Relaxed surfaces of SnAsN3 (P21)

Miller indices refer to the conventional cell with roughly a = 5.7 Å, b = 5.1 Å, c = 5.9 Å, beta = 118.4°. A slab's termination, or an adsorbate's site, needn't be the most stable one. Unless it was free, the lattice is the bulk crystal's, which may come from another functional.

A (11-1) slab (12 As, 36 N and 12 Sn atoms), relaxed in r2SCAN with the first 22 atoms held:
60
Lattice="5.918 0 0 0.2291 14.3305 0 0 0 25.0246" pbc="T T F"
N 0.755 2.913 10.722
N 3.828 10.079 10.722
Sn 4.735 3.576 10.982
Sn 1.891 10.741 10.982
N 2.462 6.05 11.1
N 5.536 13.215 11.1
N 3.456 2.146 11.429
As 4.049 6.662 11.366
N 0.611 9.311 11.429
As 1.204 13.827 11.366
N 5.163 5.361 11.885
N 2.319 12.526 11.885
As 1.869 2.427 12.035
As 4.943 9.592 12.035
Sn 1.183 5.638 12.541
Sn 4.256 12.803 12.541
N 1.298 0.794 12.605
N 4.372 7.959 12.605
N 1.546 3.697 13.301
N 4.62 10.863 13.301
N 0.755 6.585 14.303
N 3.828 13.75 14.303
N 0.983 13.561 7.12
N 2.306 2.312 7.523
As 1.456 10.032 7.582
Sn 5.069 13.774 7.797
N 3.606 12.536 7.905
N 2.791 8.838 7.989
N 5.03 1.503 8.159
As 3.777 2.717 8.243
As 5.076 5.894 8.188
N 0.354 8.775 8.285
As 1.976 12.939 8.413
N 0.823 5.663 8.606
Sn 0.994 1.832 8.969
N 4.395 4.153 8.99
Sn 4.485 9.157 9.015
N 1.401 11.343 9.041
Sn 1.841 7.294 9.112
N 4.218 7.113 9.597
N 1.823 14.311 9.726
Sn 1.703 0.075 14.53
Sn 4.74 7.305 14.59
N 5.054 3.409 14.658
N 3.431 5.854 14.707
N 2.599 9.943 14.803
As 0.821 3.29 14.959
As 4.234 10.577 15.167
N 0.458 13.245 15.192
N 1.828 1.871 15.385
N 5.265 9.049 15.494
As 5.024 14.265 15.521
As 1.968 6.091 15.636
Sn 3.545 2.902 15.871
Sn 1.355 8.928 15.894
N 1.778 4.302 16.144
N 4.501 1.153 16.653
N 1.698 7.221 16.934
N 0.858 9.856 18.607
N 0.566 9.837 19.659

A (100) slab (6 As, 18 N and 6 Sn atoms), relaxed in r2SCAN with the first 14 atoms held:
30
Lattice="5.129 0 0 0 5.8721 0 0 0 29.4664" pbc="T T F"
N 1.731 0.671 11.917
As 5.066 0.485 12.183
As 2.502 2.289 12.241
N 4.295 2.104 12.506
N 4.442 5.325 13.41
Sn 0.025 3.532 13.81
N 1.933 2.796 13.861
N 4.498 2.753 15.606
Sn 2.589 2.017 15.656
N 1.878 0.224 16.056
N 1.731 3.445 16.96
As 5.066 3.26 17.225
As 2.502 5.064 17.284
N 4.295 4.878 17.549
As 2.742 4.844 6.875
N 1.691 0.923 7.574
N 3.003 4.21 8.384
N 1.646 0.976 8.74
Sn 0.164 2.473 9.798
Sn 2.615 5.274 10.257
N 4.541 0.233 10.493
N 1.904 3.385 11.009
N 4.469 2.164 18.457
N 1.976 5.316 18.973
Sn 0.05 0.275 19.209
Sn 2.729 3.076 19.669
N 4.211 4.573 20.726
N 0.438 1.338 21.082
N 4.255 4.626 21.892
As 0.178 0.705 22.592

A (11-1) slab (6 As, 18 N and 6 Sn atoms), relaxed in r2SCAN with the first 10 atoms held:
30
Lattice="5.918 0 0 -2.8445 7.1653 0 0 0 24.0222" pbc="T T F"
N 0.755 2.913 10.722
Sn -1.183 3.576 10.982
N 2.462 6.05 11.1
N 3.456 2.146 11.429
As -1.869 6.662 11.366
N -0.755 5.361 11.885
As 1.869 2.427 12.035
Sn 1.183 5.638 12.541
N 1.298 0.794 12.605
N 1.546 3.697 13.301
N -2.333 6.273 7.149
N 2.505 2.122 7.519
As 3.987 2.971 7.786
N 0.45 5.52 7.888
Sn 1.878 6.824 8.024
N 5.113 1.676 8.347
As -1.182 5.875 8.378
Sn 1.155 1.95 8.963
N 4.193 4.249 9.092
N 1.541 0.014 9.714
N 0.759 6.697 14.286
Sn -1.262 7.136 14.524
N -0.668 2.81 14.631
N 3.315 5.718 14.705
As 1 3.189 14.998
N 2.018 1.762 15.444
Sn 4.071 1.634 15.653
As 1.847 5.973 15.661
N 1.262 4.414 16.221
N 4.628 0.104 16.86

A (10-2) slab (8 As, 24 N and 8 Sn atoms), relaxed in r2SCAN with the first 14 atoms held:
40
Lattice="5.129 0 0 0 10.0904 0 0 0 25.8559" pbc="T T F"
N 1.878 8.875 11.067
As 5.066 2.664 11.204
N 1.731 2.935 11.381
Sn 0.025 6.086 11.367
N 4.295 2.392 12.832
Sn 2.589 9.332 12.847
As 2.502 2.663 13.009
N 4.442 6.543 13.146
N 1.933 1.061 13.568
N 4.498 9.406 13.58
N 1.878 3.924 14.002
As 5.066 7.803 14.139
Sn 0.025 1.135 14.301
N 1.731 8.074 14.316
N 2.452 8.293 4.989
N 3.292 8.848 5.416
As 0.366 6.804 8.066
N 2.787 2.885 8.367
N 1.368 5.435 8.388
As 3.699 1.46 8.45
N 1.653 8.128 8.569
Sn 1.387 0.032 9.45
Sn 2.476 4.304 9.788
N 4.325 7.229 9.802
N 4.817 1.297 10.022
As 2.577 7.488 10.031
N 4.455 4.223 10.613
N 2.04 6.06 10.951
N 4.304 7.56 15.776
N 4.154 1.784 15.853
Sn 2.52 4.332 15.887
As 2.516 7.866 15.988
N 1.888 6.265 16.559
N 4.465 4.411 16.679
N 1.63 2.704 16.995
N 1.989 9.224 16.97
As 4.998 2.741 17.178
Sn 2.836 0.933 17.298
Sn 5.072 6.352 17.46
N 4.27 1.824 18.524

A (10-2) slab (8 As, 24 N and 8 Sn atoms), relaxed in r2SCAN with the first 14 atoms held:
40
Lattice="5.129 0 0 0 10.0904 0 0 0 25.8559" pbc="T T F"
N 1.878 8.875 11.067
As 5.066 2.664 11.204
N 1.731 2.935 11.381
Sn 0.025 6.086 11.367
N 4.295 2.392 12.832
Sn 2.589 9.332 12.847
As 2.502 2.663 13.009
N 4.442 6.543 13.146
N 1.933 1.061 13.568
N 4.498 9.406 13.58
N 1.878 3.924 14.002
As 5.066 7.803 14.139
Sn 0.025 1.135 14.301
N 1.731 8.074 14.316
N 2.472 8.38 5.016
N 3.346 8.882 5.44
As 0.377 6.792 8.058
N 2.774 2.864 8.382
N 1.372 5.419 8.381
As 3.698 1.448 8.459
N 1.658 8.116 8.57
Sn 1.379 0.02 9.443
Sn 2.475 4.302 9.791
N 4.326 7.232 9.806
N 4.819 1.296 10.025
As 2.579 7.483 10.035
N 4.455 4.223 10.612
N 2.041 6.056 10.957
N 4.304 7.564 15.777
N 4.154 1.785 15.853
Sn 2.52 4.328 15.887
As 2.516 7.868 15.987
N 1.887 6.266 16.556
N 4.464 4.409 16.679
N 1.631 2.706 16.999
N 1.989 9.225 16.971
As 4.999 2.738 17.181
Sn 2.836 0.934 17.3
Sn 5.072 6.348 17.452
N 4.275 1.817 18.525

A (11-2) slab (20 As, 60 N and 20 Sn atoms), relaxed in r2SCAN with the first 38 atoms held:
100
Lattice="7.8313 0 0 2.4192 15.2274 0 0 0 27.0155" pbc="T T F"
N 1.193 0.13 11.467
N 2.403 7.744 11.467
As 3.618 6.677 12.234
As 4.827 14.291 12.234
Sn 7.99 1.642 12.418
Sn 3.626 2.148 12.43
Sn 9.2 9.256 12.418
Sn 4.836 9.762 12.43
As 1.262 4.628 12.527
As 2.472 12.241 12.527
N 1.732 2.912 12.729
N 2.942 10.526 12.729
N 7.486 4.9 13.079
N 8.696 12.513 13.079
N 3.339 0.232 13.278
N 2.681 5.502 13.264
N 4.548 7.845 13.278
N 3.891 13.116 13.264
N 6.558 1.002 13.61
N 7.767 8.616 13.61
N 4.552 3.052 14.014
N 5.762 10.666 14.014
As 5.767 1.985 14.781
As 6.977 9.599 14.781
Sn 3.518 4.564 14.966
Sn 6.985 5.07 14.977
Sn 4.728 12.177 14.966
Sn 8.195 12.683 14.977
As 4.622 7.549 15.074
As 5.831 15.163 15.074
N 5.091 5.834 15.276
N 6.301 13.448 15.276
N 1.804 0.207 15.626
N 3.014 7.821 15.626
N 4.831 0.81 15.811
N 6.698 3.153 15.825
N 6.04 8.424 15.811
N 7.907 10.767 15.825
As 4.393 1.207 7.121
Sn 6.046 4.083 7.054
Sn 7.359 11.662 7.055
As 4.667 14.05 7.206
As 3.548 6.518 7.879
N 4.218 4.859 7.991
N 1.835 6.572 8.024
N 3.2 14.511 8.014
N 5.575 2.163 8.118
N 5.587 12.62 8.106
N 6.188 15.136 8.065
N 6.561 9.995 8.199
N 4.755 7.634 8.341
N 2.739 10.512 8.595
N 1.63 3.05 8.79
Sn 4.691 10.867 8.816
N 8.342 12.485 8.81
N 6.964 4.83 8.854
As 8.156 3.782 9.639
Sn 3.248 3.979 9.595
Sn 5.817 6.367 9.635
As 9.485 11.405 9.615
Sn 6.901 13.795 9.594
As 7.012 9.466 9.813
As 5.795 1.724 9.863
Sn 1.324 7.008 9.911
Sn 2.586 14.476 9.877
N 6.035 0.012 10.169
N 7.272 7.709 10.197
N 4.252 2.387 10.535
N 7.214 2.547 10.622
N 5.444 9.89 10.558
N 8.524 10.107 10.565
N 1.306 4.982 10.732
N 2.505 12.551 10.751
N 4.353 5.672 10.929
N 5.687 13.335 11.105
N 1.784 4.239 15.816
N 3.098 11.542 15.957
N 9.257 13.759 16.517
N 7.629 5.656 16.834
N 6.319 2.891 17.005
Sn 3.286 15.045 17.286
As 1.439 5.008 17.387
As 2.424 12.367 17.398
Sn 6.985 7.426 17.495
Sn 2.64 8.052 17.638
As 7.959 10.438 17.652
Sn 7.904 15.067 17.743
N 8.5 8.739 17.75
N 7.327 1.12 18.075
N 6.281 10.72 18.211
N 1.23 3.479 18.327
N 2.399 6.123 18.287
N 8.994 11.616 18.376
N 3.536 13.356 18.372
N 3.469 9.767 18.453
As 5.149 9.448 18.55
As 7.45 2.871 18.686
N 5.438 7.731 18.717
N 2.34 0.651 19.799
N 2.553 0.733 20.868
